Relaxed crystal structures

Cu3VO4 (C2), no spin, relaxed in r2SCAN+U:
{"group": "I2", "cell": {"a": 4.572, "b": 4.555, "c": 8.994, "beta": 92}, "sites": [["V", "2a", 0, 0, 0], ["Cu", "2b", 0.5, 0.4669, 0], ["Cu", "4c", -0.0269, 0.4907, 0.2508], ["O", "4c", 0.2165, 0.2192, 0.1183], ["O", "4c", 0.7772, 0.7765, 0.1047]]}

Cu2MoO4 (I41/a), relaxed in r2SCAN+U:
{"group": "I4_1/a", "origin": 2, "cell": {"a": 10.308, "c": 4.716}, "sites": [["Mo", "4a", 0, 0.25, 0.125], ["Cu", "8d", 0, 0, 0.5], ["O", "16f", 0.0862, 0.1388, 0.3438]]}

Cu3AsO4 (Pmn21), relaxed in r2SCAN+U:
{"group": "Pmn2_1", "cell": {"a": 6.528, "b": 5.53, "c": 5.233}, "sites": [["Cu", "4b", 0.2849, 0.3856, 0.99], ["Cu", "2a", 0.5, 0.7781, 1.0244], ["As", "2a", 0, 0.8712, 0.0146], ["O", "4b", 0.2084, 0.7265, 0.8887], ["O", "2a", 0, 0.1648, 0.924], ["O", "2a", 0.5, 0.1519, 0.8395]]}

Cu3AsO4 (Pc), no spin, relaxed in r2SCAN+U:
{"group": "Pc", "cell": {"a": 5.256, "b": 5.498, "c": 8.028, "beta": 125.84}, "sites": [["Cu", "2a", 0, 0.1193, 0], ["Cu", "2a", 0.164, 0.2767, 0.735], ["Cu", "2a", 0.3668, 0.1209, 0.436], ["As", "2a", 0.6555, 0.3666, 0.2065], ["O", "2a", 0.3326, 0.3508, 0.2077], ["O", "2a", 0.594, 0.2086, 0.0014], ["O", "2a", 0.7404, 0.3394, 0.6965], ["O", "2a", 0.9695, 0.2316, 0.4206]]}

Cu2GeO3 (Cmc21), relaxed in PBEsol:
{"group": "Cmc2_1", "cell": {"a": 11.173, "b": 5.263, "c": 5.076}, "sites": [["Cu", "8b", 0.2385, 0.4065, 0.01], ["Ge", "4a", 0, 0.1742, 0.5916], ["O", "8b", 0.1329, 0.3206, 0.4844], ["O", "4a", 0, 0.1322, 0.9387]]}

BiCuO2 (Pbca), relaxed in r2SCAN+U:
{"group": "Pbca", "cell": {"a": 8.918, "b": 9.933, "c": 5.554}, "sites": [["Bi", "8c", 0.2234, 0.8646, 0.7195], ["Cu", "8c", -0.002, 0.1216, 0.8039], ["O", "8c", 0.8501, 0.0262, 0.6487], ["O", "8c", 0.13, 0.2302, 0.9747]]}

BiCuO2 (P21/c), no spin, relaxed in r2SCAN+U:
{"group": "P2_1/c", "cell": {"a": 4.394, "b": 9.298, "c": 6.226, "beta": 96.61}, "sites": [["Bi", "4e", 0.0823, 0.1431, 0.3309], ["Cu", "4e", 0.5283, 0.1055, 0.8578], ["O", "4e", 0.2263, 0.0288, 0.6641], ["O", "4e", 0.8152, 0.2194, 0.0161]]}

Cu2WO4 (Fd-3m), relaxed in PBEsol:
{"group": "Fd-3m", "origin": 2, "cell": {"a": 8.58}, "sites": [["Cu", "16c", 0, 0, 0], ["W", "8b", 0.375, 0.375, 0.375], ["O", "32e", 0.2528, 0.2528, 0.2528]]}

Cu5V2O8 (P-1), relaxed in r2SCAN+U:
{"group": "P-1", "cell": {"a": 5.458, "b": 4.473, "c": 9.879, "alpha": 81.49, "beta": 114.17, "gamma": 68.44}, "sites": [["Cu", "1a", 0, 0, 0], ["Cu", "2i", 0.5565, 0.589, 0.3769], ["Cu", "2i", 0.4769, 0.2575, 0.0967], ["V", "2i", 0.0166, 0.3766, 0.2475], ["O", "2i", 0.2245, 0.0483, 0.1991], ["O", "2i", 0.7442, 0.3114, 0.2741], ["O", "2i", 0.8247, 0.7669, 0.0855], ["O", "2i", 0.2604, 0.4049, 0.4093]]}

Cu5V2O8 (P-1), relaxed in r2SCANh:
{"group": "P-1", "cell": {"a": 5.469, "b": 4.469, "c": 9.882, "alpha": 81.65, "beta": 115.39, "gamma": 68.4}, "sites": [["Cu", "1a", 0, 0, 0], ["Cu", "2i", 0.5803, 0.5705, 0.3823], ["Cu", "2i", 0.4748, 0.2636, 0.0974], ["V", "2i", 0.0215, 0.3707, 0.2473], ["O", "2i", 0.228, 0.0374, 0.2031], ["O", "2i", 0.7489, 0.3102, 0.2745], ["O", "2i", 0.8289, 0.7601, 0.0825], ["O", "2i", 0.2716, 0.3978, 0.4099]]}

Cu5V2O8 (P21/c), relaxed in r2SCAN+U:
{"group": "P2_1/n", "cell": {"a": 9.974, "b": 4.539, "c": 9.562, "beta": 117.98}, "sites": [["Cu", "2a", 0, 0, 0], ["Cu", "4e", 0.2494, 0.0019, 0.4013], ["Cu", "4e", 0.7273, 0.0519, 0.0964], ["V", "4e", -0.0035, 0.4518, 0.243], ["O", "4e", 0.1095, 0.1896, 0.2081], ["O", "4e", 0.8536, 0.2938, 0.2665], ["O", "4e", 0.9171, 0.6888, 0.0791], ["O", "4e", 0.1066, 0.6511, 0.4063]]}

Cu5V2O8 (P-4), relaxed in r2SCAN+U:
{"group": "P-4", "cell": {"a": 4.526, "c": 8.952}, "sites": [["Cu", "1a", 0, 0, 0], ["Cu", "1b", 0, 0, 0.5], ["Cu", "1d", 0.5, 0.5, 0.5], ["Cu", "2g", 0, 0.5, 0.7833], ["V", "2g", 0, 0.5, 0.2519], ["O", "4h", 0.2124, 0.2736, 0.1424], ["O", "4h", 0.2307, 0.7274, 0.3589]]}
